Relaxed structures: P63/mmc Cr2AlC(10-10) on R-3m NaScO2(0001)

2 cells of Cr2AlC(10-10) on 8 of NaScO2(0001), with [1-210] along [1-100]; the film is strained by +0.1% and −3.2% in the plane and +1.2% along its normal. The learned potential PET-MAD placed the film on the substrate, for up to three pairs of terminations. DFT then relaxed up to 6 Å on each side of the interface, with the rest of the substrate held and the rest of the film rigid, and the same atoms of each slab alone.

The interface (20 Al, 20 C, 40 Cr, 32 Na, 64 O and 32 Sc atoms), relaxed in r2SCAN+rVV10:
208
Lattice="-4.7325 -2.7323 0 6.31 -10.9292 0 0 0 50.4" pbc="T T F"
Na 1.524 -10.053 7.305
Na -0.054 -7.321 7.305
Na -1.631 -4.588 7.305
Na -3.209 -1.856 7.305
O 3.115 -10.953 8.607
O 1.537 -8.221 8.607
O -0.04 -5.489 8.607
O -1.618 -2.756 8.607
O 0.031 -10.911 8.704
O -1.546 -8.179 8.704
O -3.124 -5.447 8.704
O -4.701 -2.714 8.704
Sc 3.178 -9.094 9.669
Sc 1.6 -6.362 9.669
Sc 0.023 -3.63 9.669
Sc -1.555 -0.897 9.669
Sc 1.562 -11.847 9.792
Sc -0.015 -9.115 9.792
Sc -1.593 -6.383 9.792
Sc -3.17 -3.65 9.792
O 4.713 -10.031 10.83
O 3.135 -7.298 10.83
O 1.558 -4.566 10.83
O -0.02 -1.834 10.83
O 1.597 -10.008 10.855
O 0.02 -7.276 10.855
O -1.558 -4.544 10.855
O -3.135 -1.811 10.855
Na 3.164 -10.926 12.38
Na 1.586 -8.194 12.38
Na 4.724 -8.202 12.399
Na 0.009 -5.462 12.38
Na 3.147 -5.47 12.399
Na -1.569 -2.729 12.38
Na 1.569 -2.738 12.399
Na -0.008 -0.005 12.399
O 1.578 -11.84 13.967
O 0 -9.108 13.967
O 3.155 -9.108 13.967
O -1.577 -6.375 13.967
O 1.577 -6.375 13.967
O -3.155 -3.643 13.967
O 0 -3.643 13.967
O -1.578 -0.911 13.967
Sc 1.578 -10.018 15.077
Sc 4.733 -10.018 15.077
Sc 0 -7.286 15.077
Sc 3.155 -7.286 15.077
Sc -1.577 -4.554 15.077
Sc 1.577 -4.554 15.077
Sc -3.155 -1.821 15.077
Sc 0 -1.821 15.077
O 3.155 -10.929 16.187
O 1.577 -8.197 16.187
O 4.733 -8.197 16.187
O 0 -5.465 16.187
O 3.155 -5.465 16.187
O -1.578 -2.732 16.187
O 1.577 -2.732 16.187
O 0 0 16.187
Na 1.578 -11.84 17.754
Na 0 -9.108 17.754
Na 3.155 -9.108 17.754
Na -1.577 -6.375 17.754
Na 1.577 -6.375 17.754
Na -3.155 -3.643 17.754
Na 0 -3.643 17.754
Na -1.578 -0.911 17.754
O 1.578 -10.018 19.32
O 4.733 -10.018 19.32
O 0 -7.286 19.32
O 3.155 -7.286 19.32
O -1.577 -4.554 19.32
O 1.577 -4.554 19.32
O -3.155 -1.821 19.32
O 0 -1.821 19.32
Sc 3.155 -10.929 20.43
Sc 1.577 -8.197 20.43
Sc 4.732 -8.197 20.43
Sc 0 -5.465 20.43
Sc 3.155 -5.465 20.43
Sc -1.578 -2.732 20.43
Sc 1.577 -2.732 20.43
Sc 0 0 20.43
O 1.578 -11.84 21.54
O 0 -9.108 21.54
O 3.155 -9.108 21.54
O -1.577 -6.375 21.54
O 1.577 -6.375 21.54
O -3.155 -3.643 21.54
O 0 -3.643 21.54
O -1.578 -0.911 21.54
Na 4.746 -10.001 23.125
Na -0.014 -7.292 23.129
Na 3.177 -7.284 23.125
Na -1.582 -4.557 23.132
Na 1.586 -4.531 23.108
Na -3.167 -1.831 23.129
Na 0.024 -1.826 23.108
Na 1.576 -10.02 23.181
O 1.608 -13.624 24.725
O -1.529 -8.19 24.725
O -3.133 -5.453 24.722
O -0.013 -5.473 24.661
O -1.591 -2.741 24.661
O 0.063 -10.893 24.821
O 3.099 -10.895 24.78
O 1.579 -8.263 24.78
Sc 1.569 -6.337 25.719
Sc -1.548 -0.938 25.718
Sc 3.258 -9.049 25.835
Sc 0.009 -3.639 25.769
Sc 1.608 -11.919 25.925
Sc -0.053 -9.043 25.924
Sc -1.613 -6.366 25.898
Sc -3.164 -3.68 25.897
O 4.747 -10.035 26.832
O 3.148 -7.267 26.832
O 1.532 -4.591 26.841
O -0.054 -1.843 26.841
O 0.027 -7.206 26.91
O -1.533 -4.529 26.94
O -3.071 -1.839 26.91
O 1.57 -10.025 27.54
Na 3.67 -11.129 28.277
Na 1.662 -7.656 28.277
Na 0.007 -5.404 28.379
Na -1.52 -2.759 28.379
Al 1.213 -10.233 29.3
Al 3.648 -8.828 30.116
Cr 1.106 -12.576 30.956
Cr -0.868 -9.156 30.957
Cr 3.394 -11.187 31.07
Cr 1.479 -7.869 31.07
C 5.215 -11.549 31.47
C -0.31 -7.429 31.471
C 2.076 -6.111 31.471
C -3.43 -2.027 31.47
Cr -1.969 -7.298 32.42
Cr 0.407 -5.922 32.427
Cr -4.145 -3.529 32.419
Cr -1.766 -2.16 32.426
Al 0.159 -10.843 32.465
Al 2.485 -9.5 32.581
Al -1.87 -4.728 33.048
Al 0.501 -3.359 33.051
Cr 2.336 -11.991 33.3
Cr 4.705 -10.617 33.313
Cr 0.254 -8.383 33.301
Cr 2.629 -7.019 33.314
C -1.486 -8.102 34.077
C 0.884 -6.735 34.073
C -4.6 -2.71 34.075
C -2.231 -1.341 34.072
Al 1.29 -10.19 34.914
Al 3.675 -8.813 34.912
Cr -0.834 -6.496 34.918
Cr 1.533 -5.13 34.922
Cr -2.884 -2.948 34.917
Cr -0.517 -1.582 34.921
Cr 1.157 -12.678 35.705
Cr 3.522 -11.311 35.705
Cr -0.93 -9.061 35.707
Cr 1.436 -7.697 35.707
Al -3.042 -5.404 35.696
Al -0.676 -4.039 35.693
C -0.281 -7.453 36.539
C 2.085 -6.087 36.539
C -3.438 -1.99 36.539
C -1.072 -0.624 36.539
Al 0.115 -10.872 37.339
Al 2.481 -9.506 37.339
Cr -2 -7.202 37.355
Cr 0.367 -5.835 37.355
Cr -4.083 -3.604 37.355
Cr -1.717 -2.237 37.355
Cr 2.323 -11.959 38.138
Cr 4.689 -10.593 38.138
Cr 0.271 -8.41 38.142
Cr 2.637 -7.044 38.142
Al -1.856 -4.725 38.169
Al 0.51 -3.358 38.169
C 1.676 -13.573 38.983
C 4.042 -12.207 38.983
C -1.447 -8.165 38.981
C 0.919 -6.799 38.981
Cr -0.805 -6.542 39.818
Cr 1.561 -5.176 39.818
Cr -2.906 -2.903 39.81
Cr -0.54 -1.537 39.81
Al 1.295 -10.188 39.909
Al 3.661 -8.822 39.909
Cr 1.175 -12.705 40.581
Cr 3.542 -11.339 40.581
Cr -0.946 -9.034 40.578
Cr 1.42 -7.668 40.578
Al -3.038 -5.408 40.568
Al -0.672 -4.042 40.568
C 2.826 -12.838 41.548
C 5.193 -11.471 41.548
C -0.231 -7.543 41.553
C 2.135 -6.176 41.553
Cr -2.021 -7.171 42.015
Cr 0.345 -5.805 42.015
Cr -4.059 -3.647 42.014
Cr -1.692 -2.281 42.014
Al -1.858 -4.722 42.936
Al 0.509 -3.356 42.936

The strained slab of P63/mmc Cr2AlC(10-10) alone (20 Al, 20 C and 40 Cr atoms), relaxed in r2SCAN+rVV10:
80
Lattice="-4.7325 -2.7323 0 6.31 -10.9292 0 0 0 25.92" pbc="T T F"
Al 1.312 -10.177 6.435
Al 3.679 -8.811 6.435
Cr 1.132 -12.596 7.445
Cr 3.498 -11.23 7.445
Cr -0.873 -9.123 7.445
Cr 1.493 -7.757 7.445
C -0.297 -7.389 7.913
C 2.07 -6.023 7.913
C -3.388 -2.036 7.912
C -1.022 -0.67 7.912
Al 0.129 -10.86 8.921
Al 2.496 -9.493 8.921
Cr -1.952 -7.253 8.875
Cr 0.414 -5.887 8.875
Cr -4.098 -3.538 8.874
Cr -1.732 -2.171 8.874
Al -1.842 -4.712 9.515
Al 0.524 -3.346 9.515
Cr 2.357 -11.986 9.706
Cr 4.723 -10.62 9.706
Cr 0.268 -8.367 9.707
Cr 2.634 -7.001 9.707
C -1.467 -8.094 10.504
C 0.899 -6.728 10.504
C -4.584 -2.697 10.503
C -2.217 -1.331 10.503
Al 1.312 -10.177 11.322
Al 3.679 -8.81 11.322
Cr -0.816 -6.489 11.351
Cr 1.55 -5.123 11.351
Cr -2.869 -2.936 11.351
Cr -0.502 -1.57 11.351
Cr 1.171 -12.665 12.129
Cr 3.537 -11.299 12.129
Cr -0.912 -9.056 12.131
Cr 1.454 -7.69 12.131
Al -3.026 -5.395 12.127
Al -0.659 -4.028 12.127
C -0.265 -7.444 12.966
C 2.102 -6.077 12.966
C -3.421 -1.981 12.965
C -1.055 -0.615 12.965
Al 0.131 -10.862 13.765
Al 2.497 -9.496 13.765
Cr -1.983 -7.192 13.781
Cr 0.383 -5.826 13.781
Cr -4.067 -3.594 13.781
Cr -1.701 -2.228 13.781
Cr 2.339 -11.95 14.564
Cr 4.705 -10.584 14.564
Cr 0.287 -8.4 14.568
Cr 2.653 -7.034 14.568
Al -1.84 -4.715 14.595
Al 0.527 -3.349 14.595
C 1.692 -13.564 15.409
C 4.059 -12.198 15.409
C -1.431 -8.155 15.407
C 0.935 -6.789 15.407
Cr -0.789 -6.533 16.244
Cr 1.577 -5.167 16.244
Cr -2.89 -2.894 16.237
Cr -0.523 -1.527 16.237
Al 1.311 -10.178 16.336
Al 3.678 -8.812 16.336
Cr 1.192 -12.695 17.007
Cr 3.558 -11.329 17.007
Cr -0.93 -9.025 17.004
Cr 1.437 -7.659 17.004
Al -3.022 -5.398 16.994
Al -0.655 -4.032 16.994
C 2.843 -12.828 17.974
C 5.209 -11.462 17.974
C -0.214 -7.533 17.979
C 2.152 -6.167 17.979
Cr -2.005 -7.162 18.441
Cr 0.362 -5.796 18.441
Cr -4.042 -3.638 18.441
Cr -1.676 -2.271 18.441
Al -1.841 -4.713 19.363
Al 0.525 -3.347 19.363
